Relaxed point defects in Sr3AlGaP4 (C2)

Each is one defect in a periodic cell, named by the atoms that it adds and removes. Nearby atoms may have rearranged, and its site needn't be the most stable one. Unless it was free, the lattice is the bulk crystal's, which may come from another functional.

Sr in place of one P atom (Al6Ga6P23Sr19, charge +5), loosely relaxed in r2SCAN+rVV10:
54
Lattice="0 10.17 0 -6.6879 5.085 6.6048 13.0565 0 6.6782" pbc="T T T"
Sr 1.29 4.049 1.368
P 1.505 6.912 1.742
Al 3.76 6.207 2.299
Sr -0.181 9.119 3.226
Sr 2.809 1.431 3.254
Al -3.897 6.42 4.315
Sr -1.632 3.754 4.402
P -2.196 10.997 4.407
P 4.457 5.872 4.464
P -1.582 6.918 4.539
Sr 4.994 8.826 4.927
P 8.06 8.31 5.133
Sr 1.61 6.438 5.162
P 4.892 1.775 5.263
P 1.442 3.256 5.259
P 1.976 9.493 5.343
Sr 8.123 1.316 5.395
P 8.637 4.273 5.362
Ga -2.833 8.922 5.436
Ga 10.357 8.942 5.482
Ga 3.793 3.941 5.606
P -4.489 4.471 5.56
Al 2.684 11.568 6.278
Sr 6.479 5.943 6.641
Sr -0.402 11.075 6.651
Sr -1.42 6.264 7.373
Ga -3.827 13.656 7.47
Ga 2.577 8.817 7.629
Ga 9.141 3.853 7.676
P -2.446 9.092 7.845
P 10.887 9.363 7.767
P 4.284 4.212 7.867
Sr 11.317 6.431 7.88
P 11.47 3.227 8.038
P 4.865 8.292 8.066
P 1.383 6.859 8.344
P -1.73 13.417 8.327
Sr 8.002 8.787 8.417
Sr 5.102 11.449 8.377
P 8.042 12.025 8.519
P 2.037 10.97 8.57
Sr 1.42 13.963 8.655
P 8.547 5.86 8.806
Al 3.698 6.302 8.784
Al 10.301 11.399 8.802
Sr -0.167 9.04 9.904
Sr 6.408 4.175 9.954
P 4.228 5.908 11.041
Al 2.564 11.452 11.014
Sr 4.789 8.816 11.248
P 4.859 11.987 11.414
P 7.925 8.372 11.657
Sr 7.969 11.547 11.666
Sr 6.189 6.061 13.125

Sr in place of one P atom (Al6Ga6P23Sr19, charge -1), loosely relaxed in r2SCAN+rVV10:
54
Lattice="0 10.17 0 -6.6879 5.085 6.6048 13.0565 0 6.6782" pbc="T T T"
Sr 1.594 3.763 1.807
P 1.53 6.89 1.845
P 2.012 0.855 2.153
Al 3.819 6.403 2.405
Sr -0.06 9.208 3.204
Sr 6.482 4.12 3.382
Sr -1.701 3.93 4.163
P -2.136 11.144 4.352
Al -3.802 6.412 4.499
P 4.421 5.899 4.618
Al 2.328 11.251 4.551
P 4.787 1.714 4.856
P -1.444 6.933 4.865
P 1.43 3.326 4.979
Sr 4.842 8.833 4.996
P -5.006 8.409 5.09
Sr 8.045 1.293 5.238
Sr 1.541 6.153 5.15
P 8.032 8.284 5.161
Sr -4.988 11.549 5.211
P 8.641 4.237 5.393
P -4.422 4.295 5.441
Ga 10.352 8.909 5.511
Ga -2.717 9.064 5.474
Ga 3.766 3.771 5.557
Sr 0.325 8.822 6.474
Sr -0.388 11.826 6.644
Sr 6.578 5.976 6.722
Ga 2.945 8.802 7.557
Ga 9.19 3.842 7.673
Ga -4.02 14.049 7.746
P 4.331 4.235 7.832
P 10.956 9.357 7.774
P -2.235 9.521 7.803
P 11.527 3.237 7.901
Sr 11.526 6.434 7.878
Sr 4.861 11.474 8.052
Sr -1.799 6.333 8.186
P 5.151 8.248 8.324
P 8.02 11.966 8.425
P 1.384 6.81 8.48
P -1.766 13.549 8.524
Sr 8.125 8.81 8.596
P 1.905 10.91 8.598
Al 10.349 11.44 8.747
Sr 1.492 13.931 8.733
Al 3.75 6.309 8.836
P 8.756 5.864 8.893
Sr 6.493 4.098 9.938
Al 2.493 11.372 10.908
P 4.277 5.872 11.087
Sr 4.867 8.821 11.346
P 4.821 11.967 11.348
Sr 6.427 6.034 13.204

Sr in place of one P atom (Al6Ga6P23Sr19, charge -3), loosely relaxed in r2SCAN+rVV10:
54
Lattice="0 10.17 0 -6.6879 5.085 6.6048 13.0565 0 6.6782" pbc="T T T"
Sr 0.069 0.947 0.08
P 1.462 6.879 1.704
Al 3.799 6.281 2.103
Sr 1.518 3.781 2.163
P 1.992 0.864 2.408
Sr -0.308 9.171 3.389
Sr 2.773 8.6 3.839
P 4.343 6.104 4.444
Al -3.913 6.346 4.417
P -2.276 11.046 4.458
Sr -1.676 3.812 4.721
Al 2.568 11.578 4.739
P 4.948 1.985 4.883
P -1.638 6.881 4.961
P -5.089 8.325 5.125
Sr -5.115 11.477 5.142
P 8.158 8.244 5.18
Sr 8.156 1.335 5.308
P 1.367 3.49 5.26
P -4.591 4.25 5.296
P 8.705 4.251 5.447
Sr 5.337 9.013 5.46
Ga 3.769 4.02 5.559
Ga -2.816 8.937 5.577
Ga 10.431 8.905 5.56
Sr 1.409 6.451 5.964
Ga 2.372 9.521 6.579
Sr -0.224 11.223 6.598
Sr 6.503 5.925 6.67
Ga -4.089 14.045 7.507
Ga 9.198 3.822 7.751
P -2.293 9.31 7.827
P 10.921 9.342 7.846
P 4.235 4.342 7.865
Sr 11.443 6.368 7.892
Sr 4.779 11.465 8.045
P -1.794 13.405 8.079
P 11.51 3.23 8.189
Sr -1.79 6.328 8.37
P 5.195 8.205 8.357
P 7.986 11.964 8.474
Sr 8.067 8.788 8.631
P 1.961 10.959 8.64
Sr 1.359 13.833 8.679
P 8.653 5.871 8.819
Al 3.65 6.443 8.917
P 1.252 6.607 8.895
Al 10.287 11.426 8.875
Sr -0.062 9.183 9.83
Sr 6.38 4.155 9.897
Al 2.586 11.347 10.914
P 4.332 5.891 11.176
Sr 4.9 8.787 11.301
P 4.885 11.945 11.352

Sr in place of one P atom (Al6Ga6P23Sr19, charge +2, atomic moments summing to 0.3 μB), relaxed in r2SCAN+rVV10:
54
Lattice="0 10.17 0 -6.6879 5.085 6.6048 13.0565 0 6.6782" pbc="T T T"
Sr 1.263 4.054 1.222
P 1.469 6.913 1.73
Al 3.705 6.267 2.199
Sr -0.069 9.154 3.187
Sr 2.615 1.567 3.296
Al -3.913 6.33 4.254
Sr -1.555 3.679 4.435
P 4.39 5.864 4.416
P -2.16 10.952 4.375
P -1.588 6.898 4.529
Sr 4.924 8.837 4.766
Sr 1.536 6.424 5.126
P 8.066 8.327 5.105
Sr -4.985 11.629 5.105
P 4.887 1.77 5.275
P 8.597 4.275 5.295
Sr 8.142 1.313 5.357
P -4.346 4.336 5.413
Ga -2.809 8.88 5.393
P 1.967 9.461 5.406
P 1.439 3.284 5.456
Ga 10.389 8.938 5.497
Ga 3.791 3.952 5.664
Al 2.703 11.533 6.313
Sr -6.611 5.976 6.56
Sr 6.44 5.973 6.59
Sr -0.41 11.031 6.675
Sr -1.628 6.144 7.377
Ga 9.143 3.879 7.616
Ga 2.577 8.775 7.656
P -2.468 9.087 7.817
P 10.908 9.36 7.769
Ga -4.083 14.202 7.848
P 4.324 4.216 7.917
P 11.436 3.253 8.003
Sr 11.381 6.442 7.966
P 4.87 8.285 8.084
P -1.737 13.338 8.201
P 1.366 6.822 8.378
Sr 8.031 8.811 8.421
Sr 5.126 11.453 8.39
P 8.06 12.01 8.472
P 2.065 10.94 8.597
Sr 1.365 13.929 8.599
P 8.538 5.909 8.693
Al 3.711 6.285 8.848
Al 10.336 11.413 8.776
Sr -0.245 8.994 9.888
Sr 6.506 4.184 9.987
Al 2.57 11.455 11.004
P 4.295 5.909 11.1
Sr 4.815 8.787 11.334
P 4.871 11.967 11.439
P 7.947 8.357 11.573

Sr in place of one P atom (Al6Ga6P23Sr19, charge +4, atomic moments summing to 0.3 μB), loosely relaxed in r2SCAN+rVV10:
54
Lattice="0 10.17 0 -6.6879 5.085 6.6048 13.0565 0 6.6782" pbc="T T T"
Sr 1.293 4.072 1.305
P 1.479 6.926 1.708
Al 3.726 6.265 2.247
Sr -0.138 9.106 3.211
Sr 2.706 1.508 3.293
Al -3.911 6.374 4.287
Sr -1.613 3.729 4.448
P 4.42 5.878 4.433
P -2.159 10.971 4.388
P -1.59 6.904 4.553
Sr 4.973 8.832 4.867
Sr -5.033 11.576 5.018
P 8.071 8.313 5.121
Sr 1.582 6.433 5.173
P 4.882 1.777 5.268
P 8.636 4.264 5.347
Sr 8.136 1.308 5.372
P 1.426 3.273 5.36
P -4.449 4.37 5.419
Ga -2.818 8.899 5.423
P 1.971 9.488 5.376
Ga 10.379 8.935 5.486
Ga 3.786 3.953 5.622
Al 2.69 11.557 6.309
Sr 6.461 5.956 6.611
Sr -0.408 11.066 6.67
Sr -1.494 6.24 7.412
Ga 2.583 8.803 7.646
Ga -4.015 13.96 7.627
Ga 9.155 3.844 7.661
P -2.456 9.108 7.842
P 10.902 9.349 7.767
P 4.292 4.211 7.877
Sr 11.345 6.426 7.9
P 11.488 3.216 8.038
P 4.873 8.287 8.071
P -1.79 13.425 8.26
P 1.377 6.851 8.371
Sr 8.023 8.787 8.411
Sr 5.119 11.443 8.381
P 8.061 12.003 8.494
P 2.048 10.957 8.594
Sr 1.388 13.951 8.628
P 8.555 5.871 8.749
Al 3.706 6.293 8.811
Al 10.326 11.389 8.791
Sr 6.44 4.169 9.94
Sr -0.193 9.032 9.912
Al 2.577 11.447 11.016
P 4.269 5.905 11.066
Sr 4.812 8.8 11.279
P 4.872 11.975 11.417
P 7.939 8.36 11.628
Sr 6.314 5.991 13.167

Sr in place of one P atom (Al6Ga6P23Sr19, charge -2, atomic moments summing to 0.3 μB), loosely relaxed in r2SCAN+rVV10:
54
Lattice="0 10.17 0 -6.6879 5.085 6.6048 13.0565 0 6.6782" pbc="T T T"
Sr 0.03 0.958 0.06
P 1.474 6.907 1.737
Sr 1.52 3.766 2.073
Al 3.799 6.273 2.137
P 1.99 0.807 2.335
Sr -0.277 9.127 3.395
Sr 2.838 8.616 3.886
Al -3.929 6.36 4.437
P -2.266 11.021 4.44
P 4.365 6.071 4.459
Sr -1.679 3.821 4.707
Al 2.585 11.544 4.73
P 4.955 1.96 4.879
P -1.658 6.884 4.967
P 1.396 3.442 5.182
P -5.103 8.345 5.155
P 8.163 8.258 5.194
Sr -5.105 11.491 5.177
Sr 8.151 1.332 5.277
P -4.609 4.273 5.321
P 8.699 4.26 5.454
Sr 5.332 8.989 5.505
Ga 3.779 3.99 5.56
Ga -2.825 8.937 5.589
Ga 10.434 8.924 5.553
Sr 1.405 6.412 5.915
Ga 2.357 9.493 6.62
Sr -0.228 11.223 6.585
Sr 6.51 5.935 6.687
Ga -4.098 14.057 7.523
Ga 9.197 3.838 7.755
P -2.288 9.314 7.835
P 10.932 9.335 7.843
P 4.228 4.351 7.857
Sr 11.422 6.372 7.899
Sr 4.767 11.476 8.035
P -1.823 13.406 8.07
P 11.505 3.238 8.196
Sr -1.767 6.328 8.374
P 5.201 8.237 8.379
P 7.99 11.979 8.447
P 1.94 10.98 8.64
Sr 8.08 8.797 8.663
Sr 1.361 13.848 8.682
P 8.64 5.88 8.842
Al 10.29 11.42 8.849
Al 3.646 6.46 8.902
P 1.257 6.617 8.861
Sr -0.054 9.175 9.836
Sr 6.376 4.148 9.889
Al 2.576 11.358 10.928
P 4.334 5.903 11.16
Sr 4.885 8.801 11.318
P 4.881 11.966 11.365

Sr in place of one Ga atom (Al6Ga5P24Sr19, charge -1), loosely relaxed in r2SCAN+rVV10:
54
Lattice="0 10.17 0 -6.6879 5.085 6.6048 13.0565 0 6.6782" pbc="T T T"
Sr 1.512 3.739 1.851
P 1.382 6.543 2.172
P 1.953 1.005 2.33
Al 3.827 6.23 2.346
Sr -0.094 9.196 3.416
Al -3.953 6.384 4.266
P -2.204 11.049 4.466
Al 2.6 11.493 4.522
Sr -1.603 3.826 4.559
P 4.411 5.879 4.566
P 4.947 1.813 4.849
Sr 4.931 8.842 4.804
P -1.684 6.931 4.854
P -4.558 4.298 5.066
Sr 8.102 1.332 5.222
P 8.098 8.376 5.166
P 1.451 3.309 5.28
Sr 1.499 6.391 5.281
P 8.627 4.261 5.439
Ga -2.827 8.969 5.537
P 2.044 9.371 5.506
Ga 3.776 3.852 5.581
Ga 10.411 8.964 5.565
Sr 6.485 6.045 6.631
Sr -6.628 6.064 6.556
Sr -0.129 11.173 6.686
Ga 9.161 3.876 7.709
Sr -4.054 13.871 7.716
P 4.342 4.27 7.829
Ga 2.585 8.93 7.765
P -2.249 9.322 7.814
P 10.974 9.365 7.846
Sr 11.516 6.409 8.032
Sr 4.852 11.487 8.011
P 11.457 3.256 8.103
Sr -1.758 6.378 8.102
P 4.92 8.334 8.149
Sr 8.046 8.857 8.443
P 8.005 11.967 8.421
P -1.411 13.267 8.41
P 1.419 6.89 8.49
Sr 1.492 13.909 8.57
P 8.609 5.988 8.659
Al 3.729 6.335 8.837
P 2.021 10.974 8.827
Al 10.325 11.428 8.841
Sr 6.408 4.146 9.85
Sr -0.165 9.202 9.935
P 4.314 5.93 11.095
Al 2.555 11.433 11.084
Sr 4.825 8.858 11.332
P 4.859 11.997 11.444
P 7.939 8.392 11.689
Sr 7.949 11.504 11.685

Ga in place of one P atom (Al6Ga7P23Sr18, charge -2), loosely relaxed in r2SCAN+rVV10:
54
Lattice="0 10.17 0 -6.6879 5.085 6.6048 13.0565 0 6.6782" pbc="T T T"
Sr 0.036 0.922 0.043
Sr 1.556 3.785 1.867
Ga 1.37 6.782 1.857
P 2.105 0.854 2.216
Al 3.784 6.3 2.182
Sr -0.04 9.163 3.307
Al -3.942 6.358 4.397
P -2.187 11.011 4.436
P 4.493 5.9 4.468
Al 2.656 11.446 4.461
Sr 4.895 8.847 4.594
Sr -1.63 3.791 4.718
P -1.656 6.924 4.811
P 4.975 1.802 4.864
Sr 1.559 6.403 5.142
P -5.113 8.364 5.074
P 8.046 8.378 5.129
P 1.518 3.281 5.162
Sr 8.109 1.32 5.275
Sr -5.056 11.529 5.294
P -4.507 4.312 5.425
Ga 3.841 3.881 5.547
P 8.62 4.275 5.467
Ga -2.788 8.945 5.536
P 2.057 9.365 5.484
Ga 10.368 8.959 5.56
Sr -0.12 11.141 6.632
Sr 6.465 6.072 6.653
Ga 9.134 3.865 7.749
Ga 2.576 8.937 7.748
P 4.349 4.272 7.842
P -2.173 9.312 7.789
P 10.866 9.367 7.847
Ga -4.089 13.917 7.79
Sr -1.771 6.356 7.93
Sr 4.831 11.481 8.027
Sr 11.411 6.405 8.061
P -1.644 13.435 8.083
P 11.441 3.246 8.172
P 4.894 8.354 8.2
P 1.439 6.877 8.448
P 7.966 11.983 8.456
Sr 1.436 13.94 8.474
Sr 8 8.86 8.571
P 8.519 5.924 8.808
P 1.957 10.996 8.81
Al 3.737 6.334 8.865
Al 10.278 11.428 8.863
Sr -0.162 9.138 9.911
Sr 6.445 4.085 9.979
P 4.323 5.931 11.121
Al 2.522 11.443 11.06
Sr 4.851 8.872 11.436
P 4.814 11.999 11.434

Ga in place of one Sr atom (Al6Ga7P24Sr17, charge +1), loosely relaxed in r2SCAN+rVV10:
54
Lattice="0 10.17 0 -6.6879 5.085 6.6048 13.0565 0 6.6782" pbc="T T T"
Sr -1.525 6.497 1.57
P 1.538 6.837 1.799
Sr 1.531 3.772 1.85
Al 3.824 6.29 2.205
P 1.864 0.733 2.278
Sr 6.507 4.053 3.352
Ga 0.065 9.843 3.449
P -1.911 10.872 4.33
Al -3.929 6.294 4.419
P 4.394 5.919 4.465
Al 2.617 11.509 4.485
Sr -1.634 3.764 4.719
Sr 4.902 8.844 4.741
P 4.904 1.795 4.847
P -1.636 6.822 4.829
P 1.455 3.317 5.127
Sr 1.43 6.485 5.063
P -5.045 8.344 5.075
P 8.124 8.348 5.192
Sr -5.008 11.436 5.225
Sr 8.122 1.299 5.275
P 1.873 9.399 5.292
P -4.541 4.22 5.452
P 8.622 4.25 5.474
Ga -2.705 8.862 5.477
Ga 3.77 3.899 5.56
Ga 10.469 8.93 5.604
Sr 6.471 6.039 6.657
Sr -0.12 11.147 6.693
Ga 9.19 3.883 7.744
Ga 2.447 8.917 7.704
Ga -4.077 13.95 7.737
P 4.323 4.255 7.83
P -2.25 9.308 7.77
Sr -1.78 6.349 7.992
P 11.032 9.366 7.961
P 4.791 8.354 8.055
Sr 4.843 11.471 8.065
P -1.739 13.425 8.137
P 11.509 3.289 8.157
P 1.366 6.868 8.412
Sr 8.055 8.829 8.524
P 8.059 11.959 8.493
Sr 1.43 13.945 8.497
P 8.572 5.904 8.831
Al 3.69 6.326 8.815
P 1.943 10.991 8.808
Al 10.357 11.46 8.804
Sr 6.447 4.069 9.946
P 4.317 5.918 11.085
Al 2.572 11.412 11.093
Sr 4.834 8.855 11.394
P 4.888 11.959 11.488
Sr 6.36 6.015 13.253

Ga in place of one Sr atom (Al6Ga7P24Sr17, charge -2, atomic moments summing to 0.3 μB), relaxed in r2SCAN+rVV10:
54
Lattice="0 10.17 0 -6.6879 5.085 6.6048 13.0565 0 6.6782" pbc="T T T"
Sr 0.098 1.166 0.05
Ga 1.768 3.795 1.789
P 1.55 7.025 1.908
P 2.062 1.063 2.232
Al 3.79 6.361 2.259
Sr -0.022 9.26 3.276
Al -3.897 6.312 4.334
P -2.187 11.025 4.398
Sr -1.534 3.748 4.501
P 4.418 5.91 4.495
Al 2.618 11.485 4.518
P -1.58 6.87 4.714
Sr 4.901 8.858 4.735
P 4.955 1.799 4.863
Sr 1.499 6.322 5.052
P 8.068 8.349 5.151
Sr 8.116 1.298 5.271
P 1.497 3.23 5.426
P 8.562 4.239 5.411
Ga -2.776 8.922 5.431
P -4.465 4.287 5.461
P 2.012 9.353 5.464
Sr -4.993 11.411 5.478
Ga 3.81 3.858 5.612
Ga 10.408 8.944 5.564
Sr 6.47 6.021 6.668
Sr -0.178 11.132 6.666
Ga 9.071 3.803 7.687
Ga 2.548 8.932 7.734
P -2.418 9.356 7.781
P 10.954 9.355 7.821
Ga -4.023 14.154 7.792
P 4.368 4.257 7.886
Sr -1.767 6.405 7.88
Sr 4.816 11.468 8.045
P 11.336 3.247 8.057
Sr 11.554 6.329 8.137
P 4.878 8.34 8.153
P -1.69 13.457 8.183
P 1.413 6.869 8.405
P 7.92 11.914 8.432
Sr 8.049 8.818 8.5
Sr 1.436 13.923 8.527
P 8.569 5.869 8.774
P 1.933 10.973 8.836
Al 10.257 11.418 8.805
Al 3.729 6.326 8.852
Sr -0.235 9.119 9.899
Sr 6.493 4.042 10.015
P 4.335 5.915 11.105
Al 2.524 11.41 11.087
Sr 4.824 8.86 11.389
P 4.843 11.957 11.5
P 7.996 8.323 11.587

Al in place of one Sr atom (Al7Ga6P24Sr17, charge +1), relaxed in r2SCAN+rVV10:
54
Lattice="0 10.17 0 -6.6879 5.085 6.6048 13.0565 0 6.6782" pbc="T T T"
Sr -1.533 6.471 1.528
P 1.51 6.881 1.831
Sr 1.523 3.77 1.878
Al 3.809 6.318 2.222
P 1.806 0.717 2.289
Sr 6.5 4.051 3.347
Al -0.001 9.674 3.361
P -1.878 10.875 4.333
Al -3.911 6.32 4.402
P 4.391 5.916 4.471
Al 2.58 11.486 4.479
Sr -1.623 3.767 4.709
P 4.878 1.789 4.835
P -1.61 6.865 4.8
Sr 4.875 8.848 4.757
P 1.449 3.312 5.137
Sr 1.438 6.467 5.112
P -5.039 8.36 5.063
P 8.155 8.352 5.218
Sr -4.968 11.45 5.233
Sr 8.12 1.3 5.262
P 1.83 9.382 5.277
P -4.512 4.245 5.447
P 8.625 4.25 5.468
Ga -2.705 8.893 5.478
Ga 3.765 3.888 5.562
Ga 10.509 8.917 5.62
Sr 6.472 6.045 6.655
Sr -0.127 11.152 6.695
Ga 9.193 3.878 7.737
Ga 2.434 8.913 7.686
Ga -4.078 13.978 7.74
P 4.324 4.253 7.834
P -2.276 9.332 7.777
Sr -1.821 6.363 7.988
P 11.1 9.369 8.01
P 4.785 8.349 8.056
Sr 4.84 11.469 8.06
P 11.512 3.293 8.151
P -1.745 13.441 8.151
P 1.357 6.862 8.42
Sr 8.08 8.835 8.522
P 8.079 11.953 8.487
Sr 1.426 13.941 8.513
P 8.575 5.905 8.824
Al 3.685 6.323 8.82
P 1.944 10.989 8.805
Al 10.379 11.463 8.826
Sr 6.461 4.061 9.949
P 4.322 5.91 11.095
Al 2.58 11.411 11.09
Sr 4.838 8.853 11.373
P 4.904 11.949 11.483
Sr 6.379 6.044 13.232

P in place of one Al atom (Al11Ga12P49Sr36, charge +2), relaxed in r2SCAN+rVV10:
108
Lattice="-13.1629 0 -0.0489 -0.2128 0 13.2585 -6.5815 15.255 -0.0245" pbc="T T T"
Ga -10.505 8.944 1.05
Ga -3.934 3.862 1.076
P -8.723 4.266 1.108
P -15.308 9.363 1.075
Ga -17.043 13.983 1.106
P -8.735 14.448 1.096
Sr -8.203 1.319 1.229
Sr -14.833 6.412 1.291
Sr -8.26 11.476 1.293
P -1.605 3.28 1.482
P -8.182 8.361 1.455
P -14.738 13.447 1.456
Sr -11.619 3.82 1.746
P -5.08 1.792 1.8
P -11.65 6.878 1.757
P -18.217 11.967 1.764
Sr -11.602 13.926 1.829
Sr -5.032 8.837 1.856
P -4.549 5.907 2.143
Al -9.334 6.34 2.122
P -11.121 10.995 2.112
Al -15.892 11.406 2.118
P -11.07 0.837 2.239
Al -2.76 1.254 2.158
Sr -6.652 4.071 3.248
Sr -13.23 9.144 3.232
Sr -6.716 14.195 3.239
P -10.551 1.194 4.341
P -2.146 0.818 4.415
P -8.763 5.907 4.392
Al -3.965 6.335 4.399
P -15.322 10.991 4.379
Al -10.528 11.423 4.363
P -8.439 1.753 4.739
Sr -1.72 3.755 4.676
P -14.805 6.861 4.734
Sr -8.246 8.855 4.67
Sr -14.753 13.882 4.651
P -8.209 11.965 4.759
P -11.601 3.07 4.937
P -5.098 8.367 5.08
Sr -5.04 11.466 5.147
P -11.665 13.448 5.062
Sr -4.979 1.292 5.212
Sr -11.634 6.444 5.171
P -17.678 14.558 5.296
P -4.596 4.258 5.419
Ga -15.934 8.932 5.447
P -11.133 9.355 5.385
Ga -9.358 3.906 5.493
Ga -9.342 14.016 5.479
Sr -13.298 0.982 6.583
Sr -6.69 6.088 6.591
Sr -13.249 11.135 6.563
Ga -4.024 3.874 7.696
P -8.844 4.268 7.749
Ga -10.604 8.95 7.671
P -15.41 9.369 7.72
Ga -17.134 14.099 7.667
P -8.816 14.448 7.756
Sr -14.916 6.421 7.93
Sr -8.335 11.498 7.946
Sr -8.316 1.334 8.043
P -14.845 13.477 8.028
P -1.682 3.293 8.073
P -8.28 8.374 8.071
P -18.306 12.047 8.245
P -5.157 1.806 8.395
P -11.751 6.875 8.356
Sr -5.128 8.87 8.492
Sr -11.696 13.936 8.479
Sr -11.713 3.784 8.594
Al -9.438 6.359 8.746
P -11.21 10.999 8.745
Al -16.011 11.449 8.702
P -11.216 0.851 8.767
Al -2.843 1.268 8.778
P -4.627 5.926 8.767
Sr -6.723 4.085 9.897
Sr -13.323 9.152 9.872
Sr -6.721 14.236 9.918
P -2.249 0.84 11.035
Al -10.629 1.271 11.042
P -8.855 5.915 11.001
Al -4.055 6.355 11.032
P -15.449 11.017 10.971
Al -10.63 11.432 11.004
Sr -14.956 3.784 11.26
Sr -8.357 8.857 11.285
Sr -14.936 13.938 11.269
P -8.311 1.808 11.364
P -14.903 6.892 11.361
P -8.308 11.976 11.378
P -11.791 3.278 11.738
P -5.21 8.381 11.707
P -11.785 13.456 11.684
Sr -5.123 1.326 11.838
Sr -11.728 6.433 11.821
Sr -18.303 11.498 11.84
Ga -16.045 8.955 12.047
P -11.237 9.368 12.025
Ga -9.45 3.876 12.077
P -4.664 4.281 12.055
Ga -9.458 14.036 12.066
P -17.823 14.499 12.115
Sr -13.431 1.008 13.201
Sr -6.805 6.079 13.202
Sr -13.38 11.151 13.169

P in place of one Ga atom (Al12Ga11P49Sr36, charge +2), relaxed in r2SCAN+rVV10:
108
Lattice="-13.1629 0 -0.0489 -0.2128 0 13.2585 -6.5815 15.255 -0.0245" pbc="T T T"
Ga -17.081 14.035 1.036
Ga -3.941 3.865 1.092
P -8.75 4.281 1.139
P -10.5 8.983 1.055
P -15.305 9.367 1.124
P -8.725 14.453 1.158
Sr -14.873 6.417 1.301
Sr -8.229 1.317 1.351
P -8.382 8.428 1.447
Sr -8.139 11.56 1.351
P -1.607 3.303 1.499
P -14.752 13.452 1.458
P -11.558 7.1 1.641
P -5.064 1.792 1.795
P -18.211 11.971 1.758
Sr -11.609 13.946 1.816
Sr -11.625 3.725 1.852
Sr -4.992 8.874 1.89
P -11.107 0.83 2.135
P -11.051 10.862 2.062
Al -2.751 1.271 2.192
P -4.572 5.927 2.162
Al -9.325 6.306 2.178
Al -15.906 11.439 2.157
Sr -6.64 4.044 3.296
Sr -13.259 9.149 3.302
Sr -6.614 14.25 3.304
P -2.158 0.817 4.439
Al -10.528 1.254 4.399
P -8.757 5.922 4.416
Al -3.949 6.329 4.419
P -15.31 10.996 4.411
Al -10.479 11.36 4.412
Sr -14.827 3.751 4.676
P -14.781 6.868 4.731
Sr -14.826 13.933 4.675
P -8.213 1.792 4.776
Sr -8.228 8.84 4.789
P -8.196 11.943 4.76
P -11.66 13.37 4.986
P -11.682 3.287 5.065
P -5.091 8.356 5.103
Sr -5.033 1.297 5.236
Sr -18.186 11.492 5.196
Sr -11.613 6.385 5.329
P -4.55 4.259 5.437
P -11.138 9.334 5.441
P -17.71 14.443 5.402
Ga -9.353 3.841 5.471
Ga -15.927 8.933 5.461
Ga -9.35 14.007 5.454
Sr -13.272 0.974 6.587
Sr -6.674 6.038 6.605
Sr -13.249 11.147 6.614
Ga -4.026 3.845 7.724
Ga -10.6 8.93 7.74
P -15.396 9.345 7.742
Ga -17.182 14.023 7.682
P -8.853 14.424 7.747
P -8.839 4.267 7.751
Sr -14.94 6.389 7.939
Sr -8.341 1.313 7.965
Sr -8.342 11.491 7.974
P -1.703 3.27 8.127
P -8.271 8.353 8.076
P -14.849 13.443 8.077
P -5.173 1.778 8.422
P -18.327 11.956 8.38
Sr -11.72 3.733 8.492
P -11.749 6.88 8.451
Sr -5.116 8.839 8.512
Sr -11.714 13.92 8.556
Al -16.014 11.419 8.744
P -11.212 0.815 8.776
Al -2.86 1.243 8.795
P -4.64 5.903 8.797
Al -9.423 6.323 8.771
P -11.213 10.932 8.897
Sr -6.751 4.046 9.909
Sr -13.372 9.118 9.923
Sr -6.747 14.227 9.907
Al -10.641 1.257 11.036
P -8.846 5.919 11.034
P -15.439 10.992 11.009
P -2.27 0.817 11.057
Al -4.071 6.339 11.056
Al -10.595 11.465 11.124
Sr -8.327 8.856 11.215
Sr -14.959 3.757 11.292
Sr -14.961 13.952 11.276
P -8.329 1.805 11.424
P -14.919 6.883 11.401
P -8.298 11.97 11.45
P -11.798 3.281 11.72
Sr -11.739 6.346 11.729
P -5.229 8.364 11.762
Sr -18.298 11.495 11.81
P -11.787 13.443 11.761
Sr -5.151 1.328 11.862
P -17.834 14.444 12.022
Ga -9.468 3.86 12.103
P -4.68 4.275 12.072
Ga -16.059 8.947 12.098
Ga -9.449 14.047 12.133
P -11.204 9.348 12.201
Sr -13.388 0.982 13.205
Sr -6.808 6.048 13.21
Sr -13.464 11.19 13.194
